Relaxed crystal structures

FeZn (P4/nmm), relaxed in r2SCAN:
{"group": "P4/nmm", "origin": 2, "cell": {"a": 2.985, "c": 5.741}, "sites": [["Fe", "2c", 0.25, 0.25, 0.1033], ["Zn", "2c", 0.25, 0.25, 0.6351]]}

Fe7Al3 (P4/mmm), relaxed in r2SCAN:
{"group": "P4/mmm", "cell": {"a": 3.812, "c": 16.971}, "sites": [["Al", "1a", 0, 0, 0], ["Al", "1c", 0.5, 0.5, 0], ["Al", "2g", 0, 0, 0.2058], ["Fe", "2h", 0.5, 0.5, 0.2069], ["Fe", "2g", 0, 0, 0.4009], ["Al", "2h", 0.5, 0.5, 0.4001], ["Fe", "4i", 0, 0.5, 0.1051], ["Fe", "4i", 0, 0.5, 0.3032], ["Fe", "2e", 0, 0.5, 0.5]]}
